Relaxed structures from a DFT study of an O vacancy near the interface of amorphous HfO2 on monolayer MoS2

They can include metastable forms and reference structures, such as a clean host or a free molecule. Learned potentials proposed many of the starting structures, and made any amorphous part.

A periodic cell (H8Hf46Mo16O95S32), relaxed in r2SCAN+rVV10:
197
Lattice="12.6898 0 0 0 10.9897 0 0 0 19.6023" pbc="T T T"
S 10.955 1.541 1.402
S 1.363 1.548 1.54
S 7.693 1.522 1.485
S 4.514 1.557 1.521
S 6.11 4.261 1.516
S 9.325 4.252 1.52
S 12.444 4.268 1.54
S 1.375 7.045 1.493
S 4.506 7.047 1.536
S 7.695 7.001 1.458
S 10.883 7.02 1.467
S 2.952 9.81 1.505
S 6.093 9.802 1.528
S 9.277 9.839 1.493
S 12.483 9.804 1.477
S 2.933 4.286 1.556
Mo 9.404 0.734 3.031
Mo 9.289 6.128 3.034
Mo 7.656 8.812 3.024
Mo 1.373 8.87 3.048
Mo 10.887 8.864 3
Mo 2.954 0.635 3.091
Mo 6.085 0.619 3.073
Mo 12.43 0.63 3.071
Mo 10.86 3.244 3.082
Mo 1.353 3.373 3.103
Mo 4.528 3.367 3.095
Mo 7.709 3.358 3.051
Mo 2.938 6.124 3.086
Mo 6.129 6.113 3.053
Mo 12.478 6.158 3.053
Mo 4.521 8.878 3.075
S 9.272 9.796 4.506
S 1.335 1.528 4.628
S 7.707 1.53 4.615
S 6.143 4.288 4.619
S 9.283 4.293 4.623
S 12.424 4.302 4.616
S 4.545 7.037 4.618
S 7.714 7.025 4.602
S 1.364 7.054 4.63
S 10.855 7.056 4.569
S 12.455 9.746 4.572
S 2.936 9.783 4.635
S 6.128 9.774 4.62
S 4.54 1.542 4.656
S 10.864 1.485 4.746
S 2.952 4.296 4.66
H 8.884 10.165 6.641
H 11.43 7.283 6.75
H 6.316 5.585 6.955
H 9.066 3.414 7.142
O 2.535 1.897 7.359
O 12.164 7.378 7.382
O 11.966 10.586 7.369
O 9.169 10.677 7.413
Hf 10.772 1.104 7.479
O 12.073 2.522 7.473
O 6.729 6.218 7.546
O 3.696 6.496 7.627
O 1.631 4.656 7.668
O 5.312 3.619 7.82
O 1.831 9.498 7.854
O 4.276 9.897 7.925
O 8.957 2.901 7.967
Hf 2.718 0.239 8.329
Hf 3.63 4.607 8.29
O 11.03 4.909 8.336
Hf 1.066 2.795 8.421
Hf 12.59 9.113 8.436
O 7.633 8.807 8.489
Hf 0.113 5.716 8.573
Hf 3.258 8.072 8.618
O 6.881 0.749 8.673
Hf 6.812 2.773 8.712
Hf 6.028 9.935 8.804
O 1.356 7.338 9.108
O 0.967 0.97 9.31
Hf 7.23 6.832 9.279
O 10.381 0.637 9.409
O 9.189 6.412 9.417
Hf 9.162 9.906 9.375
O 5.317 7.949 9.508
O 10.741 8.759 9.459
O 2.942 3.174 9.643
Hf 9.652 4.384 9.605
O 7.488 4.545 9.624
O 0.537 4.147 9.953
O 3.74 5.501 10.159
O 3.163 0.138 10.278
O 12.163 6.468 10.428
O 0.519 9.578 10.359
O 5.896 2.575 10.491
O 11.031 3.129 10.627
O 3.098 8.256 10.739
O 5.826 10.44 10.693
O 8.395 2.551 10.84
O 8.472 8.462 10.874
Hf 10.213 7.281 11.017
O 8.608 10.924 11.134
Hf 1.108 0.456 11.25
O 6.507 6.213 11.185
Hf 0.893 7.794 11.2
Hf 10.167 1.492 11.261
Hf 4.616 6.925 11.332
O 10.245 5.284 11.433
Hf 6.863 1.046 11.517
Hf 2.923 3.98 11.482
Hf 6.815 4.151 11.634
Hf 12.174 4.61 11.674
Hf 4.046 10.166 11.814
O 1.492 5.454 11.952
O 11.968 0.703 12.118
O 1.773 2.248 12.107
O 11.672 8.194 12.134
O 4.861 4.235 12.311
O 5.228 8.592 12.486
O 2.139 10.271 12.522
O 4.837 0.684 12.787
Hf 8.213 9.266 12.759
O 8.22 4.646 13.047
O 9.288 7.371 13.025
O 1.54 7.891 13.045
O 6.851 2.465 13.067
O 3.745 6.529 13.144
O 9.74 1.678 13.238
O 7.218 10.902 13.274
O 12.315 3.546 13.389
O 9.944 9.829 13.41
O 2.755 4.021 13.691
O 12.203 6.131 13.673
Hf 1.772 6.067 14.022
Hf 11.139 0.361 14.111
Hf 11.06 7.932 14.082
Hf 1.324 2.572 14.178
O 6.017 5.925 14.191
Hf 8.532 3 14.33
Hf 8.055 6.27 14.418
Hf 5.022 7.73 14.353
O 7.172 8.29 14.388
Hf 1.6 9.444 14.412
Hf 5.922 0.875 14.52
Hf 4.623 4.455 14.485
O 12.244 9.612 14.497
O 1.74 0.531 14.679
O 3.554 9.086 14.846
O 4.724 2.443 15.11
O 10 6.143 15.15
Hf 11.565 4.767 15.206
O 12.435 1.72 15.332
O 10.199 3.234 15.446
O 0.934 4.554 15.352
O 1.316 7.529 15.389
O 7.802 4.515 15.521
O 3.427 5.836 15.482
O 7.494 1.776 15.575
O 5.671 10.279 15.674
O 10.16 0.507 15.775
O 9.949 8.686 15.84
O 2.235 2.582 16.128
O 5.235 7.774 16.36
O 11.981 6.518 16.451
O 7.852 6.91 16.47
O 5.272 4.463 16.57
Hf 7.069 8.856 16.638
O 1.621 9.656 16.642
Hf 1.261 0.699 16.732
Hf 3.888 9.501 16.873
Hf 11.212 2.058 17.044
Hf 4.204 2.443 17.11
Hf 10.162 7.101 17.127
O 8.059 10.514 17.096
O 11.815 4.056 17.166
O 3.319 0.508 17.302
Hf 1.203 3.968 17.332
Hf 0.805 7.717 17.283
O 12.052 0.096 17.377
Hf 7.202 5.047 17.355
Hf 10.237 10.173 17.351
Hf 3.784 5.977 17.472
Hf 7.71 1.513 17.577
O 3.041 7.899 17.788
O 5.761 1.558 17.908
O 1.615 5.912 17.854
O 11.581 8.463 17.923
O 0.515 2.18 18.006
O 3.232 3.988 18.046
O 7.839 3.405 18.116
O 5.641 9.356 18.15
O 9.729 1.219 18.16
O 9.151 5.643 18.211
O 8.913 8.513 18.22
O 5.655 6.035 18.49
H 9.503 4.949 18.787
H 5.83 10.074 18.77
H 5.79 6.639 19.234
H 8.807 8.428 19.177

A periodic cell (H8Hf46Mo16O95S32, charge +1, net moment 1 μB), relaxed in r2SCAN+rVV10:
197
Lattice="12.6898 0 0 0 10.9897 0 0 0 19.6023" pbc="T T T"
S 7.737 1.422 1.511
S 9.363 4.144 1.527
S 12.539 4.148 1.541
S 6.154 4.162 1.54
S 1.431 6.908 1.532
S 7.745 6.912 1.504
S 10.947 6.891 1.491
S 3.017 9.682 1.542
S 9.356 9.681 1.511
S 12.554 9.67 1.496
S 1.424 1.422 1.557
S 4.57 1.431 1.559
S 10.95 1.426 1.553
S 2.998 4.162 1.583
S 4.56 6.938 1.573
S 6.16 9.684 1.554
Mo 9.341 5.992 3.049
Mo 10.962 8.735 3.028
Mo 2.997 0.509 3.118
Mo 6.167 0.513 3.102
Mo 9.326 0.512 3.066
Mo 12.528 0.479 3.092
Mo 1.417 3.246 3.129
Mo 4.586 3.255 3.122
Mo 7.76 3.256 3.071
Mo 10.937 3.26 3.105
Mo 2.999 5.997 3.118
Mo 6.171 6.003 3.081
Mo 12.527 5.993 3.075
Mo 1.426 8.742 3.075
Mo 7.75 8.744 3.059
Mo 4.592 8.763 3.111
S 7.758 1.434 4.636
S 10.899 1.4 4.649
S 6.194 4.181 4.641
S 9.337 4.183 4.633
S 1.41 6.918 4.648
S 7.773 6.922 4.609
S 10.916 6.915 4.583
S 9.363 9.633 4.568
S 12.527 9.623 4.603
S 1.39 1.397 4.655
S 4.591 1.419 4.675
S 3.013 4.172 4.69
S 12.515 4.187 4.657
S 4.604 6.921 4.651
S 2.995 9.656 4.657
S 6.196 9.665 4.658
H 8.781 10.195 6.678
H 11.353 7.316 6.811
H 9.057 3.455 7.147
H 6.255 5.524 7.123
O 2.511 1.956 7.347
O 11.909 10.604 7.324
O 12.048 2.533 7.411
O 12.13 7.424 7.383
O 9.117 10.731 7.407
Hf 10.731 1.13 7.477
O 6.728 6.259 7.523
O 3.659 6.538 7.622
O 1.593 4.698 7.651
O 5.299 3.701 7.807
O 1.807 9.56 7.838
O 4.251 9.94 7.911
O 8.938 2.926 7.96
Hf 2.702 0.296 8.322
Hf 3.591 4.646 8.287
O 11.01 4.942 8.318
Hf 1.021 2.836 8.401
Hf 12.572 9.165 8.426
O 7.617 8.848 8.478
O 6.815 0.802 8.61
Hf 0.088 5.762 8.574
Hf 3.234 8.122 8.607
Hf 6.782 2.817 8.705
Hf 6.005 9.976 8.789
O 1.326 7.396 9.091
O 0.937 1.009 9.289
Hf 7.215 6.873 9.277
O 10.382 0.666 9.394
O 9.176 6.453 9.411
Hf 9.146 9.933 9.376
O 5.296 7.988 9.494
O 10.726 8.794 9.454
O 2.906 3.212 9.633
Hf 9.634 4.424 9.599
O 7.471 4.59 9.612
O 0.503 4.183 9.934
O 3.721 5.535 10.154
O 3.141 0.186 10.269
O 0.496 9.626 10.349
O 12.15 6.504 10.432
O 5.874 2.615 10.481
O 11.011 3.163 10.614
O 3.077 8.299 10.725
O 5.809 10.49 10.675
O 8.374 2.588 10.825
O 8.458 8.501 10.869
Hf 10.198 7.314 11.017
O 8.591 10.968 11.114
Hf 1.09 0.5 11.237
O 6.487 6.256 11.176
Hf 0.871 7.844 11.191
Hf 10.15 1.528 11.253
Hf 4.594 6.968 11.32
O 10.229 5.317 11.424
Hf 6.845 1.089 11.514
Hf 2.915 4.01 11.479
Hf 6.798 4.194 11.626
Hf 12.161 4.642 11.669
Hf 4.029 10.209 11.802
O 1.48 5.474 11.944
O 11.95 0.741 12.111
O 1.756 2.287 12.101
O 11.655 8.239 12.128
O 4.849 4.272 12.308
O 5.208 8.634 12.477
O 2.12 10.31 12.509
O 4.822 0.727 12.775
Hf 8.197 9.303 12.756
O 8.203 4.688 13.037
O 9.275 7.409 13.02
O 1.525 7.925 13.033
O 6.834 2.507 13.059
O 3.732 6.569 13.136
O 9.724 1.716 13.226
O 7.205 10.942 13.262
O 12.297 3.577 13.384
O 9.928 9.87 13.405
O 2.747 4.053 13.688
O 12.187 6.163 13.658
Hf 1.76 6.1 14.01
Hf 11.125 0.398 14.103
Hf 11.05 7.966 14.075
Hf 1.313 2.607 14.172
O 6.002 5.964 14.191
Hf 8.521 3.042 14.314
Hf 5.007 7.77 14.345
Hf 8.04 6.308 14.411
O 7.158 8.33 14.383
Hf 1.586 9.482 14.4
Hf 5.904 0.912 14.508
Hf 4.613 4.489 14.481
O 12.229 9.65 14.494
O 1.731 0.566 14.674
O 3.538 9.121 14.838
O 4.713 2.478 15.113
O 9.983 6.175 15.141
Hf 11.552 4.799 15.193
O 12.425 1.753 15.33
O 0.921 4.588 15.343
O 10.184 3.268 15.44
O 1.307 7.565 15.377
O 7.788 4.549 15.514
O 3.415 5.869 15.477
O 7.482 1.814 15.556
O 5.659 10.314 15.657
O 10.146 0.549 15.772
O 9.932 8.723 15.832
O 2.226 2.615 16.127
O 11.965 6.561 16.428
O 5.22 7.815 16.363
O 7.834 6.946 16.466
O 5.26 4.496 16.572
Hf 7.052 8.897 16.625
O 1.608 9.691 16.634
Hf 1.25 0.734 16.727
Hf 3.868 9.533 16.863
Hf 11.2 2.094 17.035
Hf 4.195 2.474 17.109
Hf 10.145 7.133 17.111
O 8.048 10.551 17.097
O 11.8 4.095 17.16
O 3.308 0.543 17.304
Hf 1.191 4.002 17.322
Hf 7.188 5.08 17.346
Hf 0.79 7.751 17.265
Hf 10.227 10.204 17.336
O 12.04 0.129 17.376
Hf 7.712 1.556 17.547
Hf 3.771 6.011 17.463
O 1.598 5.947 17.846
O 3.029 7.933 17.792
O 5.764 1.585 17.909
O 11.562 8.492 17.921
O 0.501 2.217 18.008
O 3.22 4.023 18.047
O 7.827 3.443 18.125
O 5.622 9.445 18.142
O 9.725 1.258 18.171
O 9.141 5.678 18.215
O 8.893 8.543 18.21
O 5.646 6.067 18.493
H 5.805 10.267 18.62
H 9.513 4.944 18.72
H 5.786 6.706 19.204
H 8.784 8.429 19.163

A periodic cell (H8Hf46Mo16O95S32, charge +2), relaxed in r2SCAN+rVV10:
197
Lattice="12.6898 0 0 0 10.9897 0 0 0 19.6023" pbc="T T T"
S 1.39 1.353 1.543
S 4.54 1.36 1.544
S 7.711 1.356 1.503
S 10.917 1.361 1.538
S 6.123 4.097 1.52
S 9.329 4.086 1.515
S 12.506 4.089 1.528
S 1.397 6.844 1.524
S 7.715 6.848 1.499
S 10.913 6.834 1.485
S 2.983 9.612 1.531
S 6.132 9.608 1.544
S 9.322 9.618 1.512
S 12.516 9.605 1.495
S 2.965 4.095 1.568
S 4.527 6.864 1.561
Mo 9.311 5.934 3.046
Mo 10.921 8.674 3.033
Mo 2.967 0.44 3.108
Mo 6.139 0.445 3.091
Mo 9.304 0.448 3.065
Mo 12.492 0.424 3.087
Mo 1.383 3.179 3.116
Mo 4.559 3.186 3.108
Mo 7.725 3.19 3.061
Mo 10.91 3.194 3.092
Mo 2.965 5.93 3.11
Mo 6.143 5.933 3.073
Mo 12.494 5.931 3.07
Mo 1.394 8.676 3.072
Mo 4.558 8.692 3.102
Mo 7.725 8.677 3.062
S 10.875 1.345 4.641
S 7.726 1.369 4.63
S 6.16 4.112 4.638
S 9.307 4.117 4.624
S 12.484 4.122 4.649
S 4.572 6.85 4.642
S 10.885 6.849 4.589
S 1.377 6.852 4.647
S 7.737 6.851 4.615
S 9.328 9.573 4.578
S 12.493 9.564 4.606
S 1.362 1.334 4.652
S 4.56 1.353 4.666
S 2.981 4.101 4.678
S 2.965 9.589 4.654
S 6.161 9.598 4.653
H 8.775 10.222 6.676
H 11.243 7.309 6.953
H 9.085 3.467 7.145
H 5.733 6.512 7.188
O 2.493 1.949 7.307
O 11.92 10.619 7.306
O 12.069 2.549 7.365
O 12.101 7.434 7.383
O 9.135 10.767 7.385
Hf 10.748 1.151 7.502
O 1.634 4.723 7.641
O 6.548 6.229 7.625
O 3.716 6.575 7.605
O 5.242 3.568 7.806
O 1.815 9.58 7.823
O 8.964 2.928 7.948
O 4.265 9.972 7.901
Hf 2.701 0.316 8.321
Hf 3.633 4.653 8.291
O 11.026 4.955 8.297
Hf 1.036 2.857 8.377
O 7.609 8.88 8.448
Hf 12.573 9.18 8.419
Hf 0.107 5.773 8.568
Hf 3.239 8.148 8.607
O 6.895 0.806 8.707
Hf 6.788 2.837 8.704
Hf 6.002 10.001 8.816
O 1.336 7.416 9.06
O 0.939 1.038 9.281
Hf 7.228 6.913 9.312
O 10.401 0.677 9.4
O 9.184 6.469 9.37
O 10.715 8.82 9.431
Hf 9.134 9.964 9.362
O 5.3 8.03 9.506
O 2.909 3.225 9.613
Hf 9.648 4.438 9.585
O 7.489 4.604 9.603
O 0.507 4.202 9.914
O 3.744 5.543 10.146
O 3.141 0.194 10.268
O 0.495 9.644 10.331
O 12.161 6.527 10.414
O 5.879 2.647 10.482
O 11.022 3.178 10.604
O 3.069 8.303 10.718
O 5.805 10.503 10.7
O 8.389 2.603 10.827
O 8.436 8.504 10.836
Hf 10.204 7.336 10.991
O 8.611 10.973 11.117
Hf 1.089 0.519 11.23
O 6.487 6.275 11.183
Hf 0.878 7.865 11.18
Hf 10.159 1.548 11.257
Hf 4.59 6.983 11.324
O 10.236 5.34 11.399
Hf 6.861 1.111 11.487
Hf 2.926 4.015 11.472
Hf 6.805 4.212 11.621
Hf 12.17 4.66 11.659
Hf 4.026 10.232 11.816
O 1.492 5.482 11.928
O 11.957 0.756 12.113
O 1.762 2.301 12.09
O 11.653 8.258 12.109
O 4.855 4.292 12.309
O 5.202 8.649 12.475
O 2.105 10.318 12.499
Hf 8.197 9.323 12.735
O 4.798 0.757 12.782
O 6.842 2.522 13.045
O 8.212 4.707 13.029
O 9.273 7.428 12.994
O 1.519 7.935 13.024
O 3.732 6.585 13.137
O 9.732 1.731 13.227
O 7.198 10.958 13.239
O 12.302 3.59 13.371
O 9.926 9.884 13.399
O 12.189 6.175 13.637
O 2.752 4.065 13.679
Hf 1.764 6.111 13.998
Hf 11.129 0.407 14.099
Hf 11.047 7.981 14.055
Hf 1.317 2.619 14.163
O 6.004 5.982 14.192
Hf 8.527 3.062 14.302
Hf 5.011 7.788 14.341
Hf 8.042 6.327 14.396
O 7.162 8.352 14.37
Hf 1.585 9.493 14.391
Hf 5.907 0.934 14.488
Hf 4.616 4.503 14.475
O 12.228 9.657 14.49
O 1.732 0.578 14.669
O 3.54 9.14 14.826
O 4.724 2.5 15.115
O 9.987 6.197 15.123
Hf 11.556 4.816 15.178
O 12.43 1.769 15.326
O 0.923 4.601 15.33
O 10.187 3.288 15.436
O 1.32 7.575 15.367
O 7.486 1.835 15.542
O 7.795 4.569 15.507
O 3.415 5.876 15.475
O 5.667 10.335 15.641
O 10.149 0.57 15.77
O 9.931 8.745 15.824
O 2.235 2.63 16.12
O 11.968 6.58 16.409
O 5.226 7.839 16.36
O 7.837 6.969 16.455
O 5.265 4.516 16.582
Hf 7.059 8.928 16.598
O 1.61 9.704 16.628
Hf 1.254 0.748 16.72
Hf 3.869 9.547 16.851
Hf 11.206 2.114 17.026
Hf 4.202 2.486 17.105
Hf 10.146 7.15 17.092
O 8.053 10.575 17.103
O 11.806 4.115 17.153
Hf 0.792 7.764 17.25
O 3.312 0.558 17.304
Hf 1.196 4.018 17.307
Hf 7.187 5.104 17.33
Hf 10.231 10.221 17.323
O 12.043 0.147 17.378
Hf 7.721 1.585 17.525
Hf 3.774 6.023 17.455
O 1.599 5.962 17.845
O 3.038 7.948 17.793
O 5.773 1.592 17.913
O 11.566 8.502 17.917
O 0.508 2.236 18.006
O 3.225 4.036 18.049
O 7.814 3.469 18.134
O 5.629 9.493 18.128
O 9.727 1.29 18.171
O 9.149 5.696 18.208
O 8.899 8.558 18.201
O 5.655 6.115 18.492
H 5.807 10.362 18.521
H 9.531 4.929 18.651
H 5.817 6.876 19.063
H 8.788 8.428 19.15

A periodic cell (H8Hf46Mo16O95S32), relaxed in r2SCAN+rVV10:
197
Lattice="12.6898 0 0 0 10.9897 0 0 0 19.6023" pbc="T T T"
S 0.013 9.618 1.411
S 7.822 1.365 1.513
S 11.034 1.379 1.544
S 9.454 4.074 1.504
S 12.626 4.113 1.548
S 1.516 6.861 1.546
S 7.823 6.856 1.524
S 11.001 6.876 1.526
S 9.434 9.616 1.514
S 1.496 1.379 1.567
S 4.659 1.392 1.574
S 3.099 4.127 1.591
S 6.241 4.11 1.552
S 4.644 6.896 1.597
S 3.115 9.64 1.55
S 6.251 9.639 1.553
Mo 11.144 8.796 3.025
Mo 12.586 0.357 3.072
Mo 3.085 0.464 3.122
Mo 6.252 0.453 3.114
Mo 9.417 0.457 3.066
Mo 1.515 3.228 3.138
Mo 4.676 3.211 3.141
Mo 7.866 3.205 3.079
Mo 11.022 3.215 3.109
Mo 3.079 5.95 3.139
Mo 6.256 5.946 3.101
Mo 9.386 5.877 3.065
Mo 12.607 5.955 3.082
Mo 1.51 8.707 3.08
Mo 4.696 8.731 3.127
Mo 7.81 8.688 3.074
S 1.444 1.341 4.633
S 7.857 1.378 4.644
S 7.854 6.866 4.628
S 10.978 6.916 4.556
S 9.452 9.572 4.57
S 4.673 1.373 4.687
S 10.977 1.357 4.662
S 3.106 4.132 4.717
S 6.288 4.121 4.663
S 9.433 4.103 4.671
S 12.596 4.15 4.66
S 1.483 6.881 4.656
S 4.691 6.879 4.671
S 3.083 9.618 4.666
S 6.288 9.624 4.687
S 12.664 9.578 4.683
H 8.847 10.173 6.614
H 11.464 7.32 6.676
H 5.949 6.512 6.98
H 9.027 3.468 7.117
O 2.474 1.962 7.34
O 11.886 10.643 7.348
Hf 10.693 1.169 7.429
O 12.023 2.559 7.437
O 12.139 7.434 7.373
O 9.102 10.724 7.369
O 3.658 6.575 7.62
O 1.606 4.719 7.662
O 6.524 6.156 7.667
O 5.218 3.537 7.828
O 8.92 2.953 7.942
O 1.79 9.574 7.851
O 4.242 9.976 7.921
Hf 2.678 0.315 8.323
Hf 3.616 4.656 8.269
O 11.01 4.956 8.326
Hf 1.012 2.858 8.397
Hf 12.54 9.182 8.406
O 7.573 8.852 8.453
Hf 0.086 5.78 8.567
Hf 3.21 8.143 8.618
Hf 6.773 2.827 8.707
O 6.908 0.788 8.762
Hf 5.982 9.991 8.817
O 1.319 7.403 9.104
O 0.924 1.037 9.297
Hf 7.197 6.908 9.321
Hf 9.104 9.97 9.338
O 10.314 0.71 9.361
O 9.151 6.457 9.384
O 10.685 8.825 9.438
O 5.273 8.027 9.518
O 2.898 3.232 9.623
Hf 9.621 4.431 9.585
O 7.454 4.592 9.623
O 0.501 4.206 9.944
O 3.712 5.55 10.145
O 3.115 0.19 10.275
O 0.462 9.641 10.335
O 12.125 6.53 10.418
O 5.855 2.632 10.49
O 10.997 3.18 10.615
O 3.048 8.307 10.74
O 5.774 10.489 10.706
O 8.364 2.594 10.83
O 8.398 8.495 10.837
Hf 10.17 7.336 10.991
O 8.587 10.956 11.122
Hf 1.064 0.51 11.234
Hf 10.133 1.538 11.237
O 6.458 6.266 11.195
Hf 0.844 7.865 11.188
Hf 4.561 6.974 11.332
O 10.205 5.34 11.409
Hf 6.839 1.096 11.48
Hf 2.88 4.028 11.463
Hf 6.769 4.198 11.626
Hf 12.136 4.666 11.663
Hf 3.995 10.217 11.819
O 1.454 5.501 11.943
O 11.923 0.748 12.103
O 1.73 2.298 12.095
O 11.618 8.253 12.116
O 4.815 4.287 12.304
O 5.18 8.642 12.485
O 2.076 10.311 12.509
Hf 8.162 9.31 12.735
O 4.763 0.735 12.796
O 6.812 2.506 13.046
O 8.179 4.694 13.034
O 9.239 7.419 12.998
O 1.486 7.935 13.038
O 3.7 6.582 13.143
O 9.698 1.725 13.216
O 7.166 10.947 13.242
O 12.274 3.596 13.375
O 9.889 9.874 13.4
O 2.711 4.069 13.681
O 12.155 6.179 13.658
Hf 1.727 6.113 14.012
Hf 11.09 0.407 14.094
Hf 11.007 7.981 14.064
Hf 1.282 2.619 14.166
O 5.971 5.974 14.187
Hf 8.491 3.046 14.309
Hf 8.01 6.316 14.403
Hf 4.982 7.783 14.35
O 7.132 8.337 14.378
Hf 1.55 9.489 14.404
Hf 5.877 0.919 14.497
Hf 4.577 4.502 14.476
O 12.194 9.658 14.483
O 1.699 0.575 14.67
O 3.504 9.126 14.838
O 4.685 2.489 15.101
O 9.956 6.194 15.132
Hf 11.521 4.814 15.194
O 12.392 1.765 15.316
O 0.889 4.6 15.342
O 10.156 3.281 15.429
O 1.266 7.574 15.383
O 7.76 4.559 15.506
O 3.381 5.88 15.478
O 7.454 1.822 15.554
O 5.63 10.317 15.648
O 10.114 0.558 15.761
O 9.902 8.731 15.823
O 2.194 2.628 16.119
O 11.932 6.558 16.448
O 5.192 7.822 16.365
O 7.808 6.953 16.46
O 5.231 4.506 16.557
Hf 7.023 8.902 16.633
O 1.576 9.701 16.634
Hf 1.221 0.745 16.723
Hf 3.839 9.544 16.864
Hf 11.17 2.101 17.028
Hf 4.167 2.488 17.098
Hf 10.112 7.146 17.113
O 8.019 10.56 17.078
O 11.77 4.098 17.154
O 3.28 0.554 17.291
Hf 1.159 4.012 17.322
Hf 7.164 5.086 17.343
Hf 0.757 7.762 17.275
Hf 10.196 10.215 17.331
O 12.01 0.139 17.357
Hf 3.743 6.02 17.465
Hf 7.68 1.558 17.551
O 1.569 5.956 17.843
O 2.997 7.942 17.784
O 5.73 1.603 17.898
O 11.524 8.511 17.907
O 0.471 2.223 17.998
O 3.189 4.033 18.036
O 7.807 3.446 18.106
O 5.59 9.45 18.139
O 9.698 1.26 18.157
O 9.114 5.681 18.204
O 8.854 8.556 18.203
O 5.62 6.056 18.484
H 5.774 10.234 18.675
H 9.485 4.976 18.751
H 8.767 8.486 19.165
H 5.728 6.587 19.287
